Relaxed structures: P63/mmc Na3Sb(0001) on Imm2 SrSi6N8(010)

3 cells of Na3Sb(0001) on 2 of SrSi6N8(010), with [1-100] along [101]; the film is strained by +4.8% and −1.1% in the plane and −0.2% along its normal. The learned potential PET-MAD placed the film on the substrate, for up to three pairs of terminations. DFT then relaxed up to 6 Å on each side of the interface, with the rest of the substrate held and the rest of the film rigid, and the same atoms of each slab alone.

The interface (64 N, 45 Na, 15 Sb, 48 Si and 8 Sr atoms), relaxed in r2SCAN+rVV10:
180
Lattice="4.8067 7.8632 0 -4.8067 7.8632 0 0 0 53.76" pbc="T T F"
N -1.866 6.347 6.61
N 2.941 6.347 6.61
N -1.865 9.38 6.612
N 2.942 9.38 6.612
N -4.241 7.866 6.696
N 0.566 7.866 6.696
Si -0.315 1.415 7.113
Si -0.315 6.452 7.11
Si -2.538 7.864 7.08
Si 2.269 7.864 7.08
Si -0.315 9.278 7.113
Si -0.315 14.315 7.11
Sr -2.384 3.936 8.248
Sr -2.384 11.799 8.248
N 0.28 2.337 8.344
N 0.281 5.532 8.342
N 0.28 10.2 8.344
N 0.281 13.395 8.342
Si -2.498 7.863 9.489
Si 2.309 7.863 9.489
Si -0.058 1.608 9.854
Si -0.058 6.256 9.854
Si -0.058 9.471 9.854
Si -0.058 14.119 9.854
N -4.168 7.864 10.025
N 0.639 7.864 10.025
N -1.759 6.43 10.167
N 3.048 6.43 10.167
N -1.76 9.294 10.167
N 3.047 9.294 10.167
N 0.65 2.502 11.148
N 0.65 5.361 11.147
N 0.65 10.366 11.148
N 0.65 13.225 11.147
N -1.75 3.931 11.27
N -1.75 11.794 11.27
Si -2.451 5.527 11.488
Si 2.356 5.527 11.488
Si -2.451 10.198 11.488
Si 2.355 10.198 11.488
Si -0.091 3.932 11.794
Si -0.092 11.795 11.794
Sr 0 0 12.972
N -2.136 6.226 12.972
N 2.671 6.226 12.972
Sr 0 7.863 12.972
N -2.136 9.501 12.972
N 2.671 9.501 12.972
Si -0.091 3.932 14.149
Si -0.092 11.795 14.149
Si -2.457 5.532 14.459
Si 2.349 5.532 14.459
Si -2.457 10.195 14.459
Si 2.349 10.195 14.459
N -1.753 3.932 14.674
N -1.753 11.795 14.674
N 0.646 2.5 14.801
N 0.646 5.363 14.801
N 0.646 10.363 14.801
N 0.646 13.226 14.801
N -1.757 6.432 15.777
N 3.05 6.432 15.777
N -1.757 9.294 15.777
N 3.05 9.294 15.777
N -4.156 7.863 15.905
N 0.65 7.863 15.905
Si -0.054 1.6 16.119
Si -0.054 6.263 16.119
Si -0.054 9.463 16.119
Si -0.054 14.126 16.119
Si -2.495 7.863 16.429
Si 2.312 7.863 16.429
N 0.268 2.294 17.606
Sr -2.403 3.932 17.606
Sr 2.403 3.932 17.606
N 0.268 5.569 17.606
N 0.268 10.157 17.606
N 0.268 13.432 17.606
Si -2.495 7.863 18.784
Si 2.312 7.863 18.784
Si -0.065 1.598 19.094
Si -0.065 6.264 19.095
Si -0.035 9.459 19.092
Si -0.036 14.131 19.091
N -4.154 7.87 19.304
N 0.653 7.856 19.307
N 3.055 6.421 19.392
N -1.749 9.301 19.403
N -1.754 6.453 19.494
N 3.052 9.274 19.49
N 0.645 2.51 20.393
N 0.645 5.354 20.398
N 0.65 10.347 20.416
N 0.652 13.244 20.414
N -1.757 11.794 20.508
N -1.781 3.932 20.565
Si 2.35 5.535 20.688
Si -2.46 10.191 20.695
Si -2.461 5.552 20.832
Si 2.345 10.174 20.829
Si -0.081 11.797 21.044
Si -0.115 3.929 21.057
N 2.65 6.305 22.176
Sr -0.003 7.843 22.249
N -2.182 9.432 22.194
Sr -0.006 0.015 22.285
N -2.136 6.239 22.344
N 2.666 9.487 22.339
Si -0.171 3.932 23.406
Si 2.097 5.348 23.394
Si -2.722 10.398 23.412
Si -0.086 11.802 23.351
N -1.816 11.803 23.706
Si -2.606 5.512 23.817
Si 2.192 10.199 23.818
N 0.57 2.473 24.042
N -1.815 3.927 23.969
N 0.564 5.415 23.974
N 0.517 10.352 24.003
N 0.527 13.249 24.006
Na -0.539 9.257 25.667
Na -0.481 14.282 25.73
Na -0.547 3.814 26.045
Na 0.986 6.415 26.106
Na 0.97 11.784 26.226
Sb 2.655 8.983 26.306
Na -3.792 9.292 26.32
Sb -2.1 6.653 26.416
Sb -2.142 11.832 27.331
Na 3.736 6.583 28.592
Na -0.671 9.347 28.594
Na 0.047 4.779 28.796
Na 2.828 9.654 29.73
Na -2.524 6.688 29.863
Na -2.012 11.846 30.29
Sb -0.661 4.121 31.67
Na 0.978 6.743 31.671
Na -3.829 9.364 31.671
Sb -0.661 9.363 31.67
Na 0.978 11.985 31.671
Sb -0.661 14.605 31.67
Na -2.2 6.742 33.242
Na 2.607 9.364 33.242
Na -2.2 11.985 33.242
Na -0.613 4.12 34.803
Na -0.613 9.362 34.803
Na -0.613 14.604 34.803
Sb -2.155 6.745 36.374
Na 1.016 6.743 36.371
Na -3.791 9.364 36.371
Sb 2.652 9.367 36.374
Sb -2.155 11.988 36.374
Na 1.016 11.986 36.371
Na -0.612 4.123 37.945
Na -0.612 9.365 37.945
Na -0.612 14.607 37.945
Na -2.2 6.744 39.507
Na 2.607 9.365 39.507
Na -2.2 11.986 39.507
Sb -0.661 4.121 41.078
Na 0.978 6.743 41.079
Na -3.829 9.364 41.079
Sb -0.661 9.363 41.078
Na 0.978 11.985 41.079
Sb -0.661 14.605 41.078
Na -2.2 6.742 42.65
Na 2.607 9.364 42.65
Na -2.2 11.985 42.65
Na -0.614 4.119 44.151
Na -0.614 9.361 44.151
Na -0.614 14.603 44.151
Na 1.04 6.748 45.668
Na -3.767 9.369 45.668
Na 1.04 11.99 45.668
Sb -2.124 6.749 45.822
Sb 2.682 9.37 45.822
Sb -2.124 11.991 45.822
Na -0.638 4.13 47.213
Na -0.638 9.372 47.213
Na -0.638 14.614 47.213

The strained slab of P63/mmc Na3Sb(0001) alone (45 Na and 15 Sb atoms), relaxed in r2SCAN+rVV10:
60
Lattice="4.8067 7.8632 0 -4.8067 7.8632 0 0 0 35.84" pbc="T T F"
Na -0.976 3.944 7.073
Na -0.792 9.513 7.123
Na -0.306 14.541 7.18
Na 1.046 6.697 7.981
Sb -2.081 6.713 8.422
Sb 2.647 9.293 8.504
Sb -2.127 11.991 8.523
Na -3.773 9.348 8.844
Na 1.034 11.95 8.969
Na -0.33 4.398 10.117
Na -0.354 8.991 10.144
Na 3.712 6.717 10.172
Na -2.353 6.698 11.605
Na 2.774 9.489 11.639
Na -2.037 11.796 11.641
Sb -0.635 4.087 13.224
Na 1.004 6.71 13.225
Na -3.802 9.331 13.225
Sb -0.635 9.329 13.224
Na 1.004 11.952 13.225
Sb -0.635 14.572 13.224
Na -2.174 6.709 14.796
Na 2.633 9.33 14.796
Na -2.174 11.951 14.796
Na -0.587 4.087 16.357
Na -0.587 9.329 16.357
Na -0.587 14.571 16.357
Sb -2.129 6.712 17.928
Na 1.042 6.71 17.926
Na -3.765 9.331 17.926
Sb 2.678 9.333 17.928
Sb -2.129 11.954 17.928
Na 1.042 11.952 17.926
Na -0.586 4.089 19.499
Na -0.586 9.331 19.499
Na -0.586 14.573 19.499
Na -2.173 6.711 21.061
Na 2.633 9.332 21.061
Na -2.173 11.953 21.061
Sb -0.635 4.087 22.632
Na 1.004 6.71 22.633
Na -3.802 9.331 22.633
Sb -0.635 9.329 22.632
Na 1.004 11.952 22.633
Sb -0.635 14.572 22.632
Na -2.174 6.709 24.204
Na 2.633 9.33 24.204
Na -2.174 11.951 24.204
Na -0.588 4.085 25.705
Na -0.588 9.327 25.705
Na -0.588 14.569 25.705
Na 1.066 6.715 27.222
Na -3.741 9.336 27.222
Na 1.066 11.957 27.222
Sb -2.098 6.715 27.376
Sb 2.708 9.336 27.376
Sb -2.098 11.957 27.376
Na -0.612 4.096 28.767
Na -0.612 9.338 28.767
Na -0.612 14.581 28.767
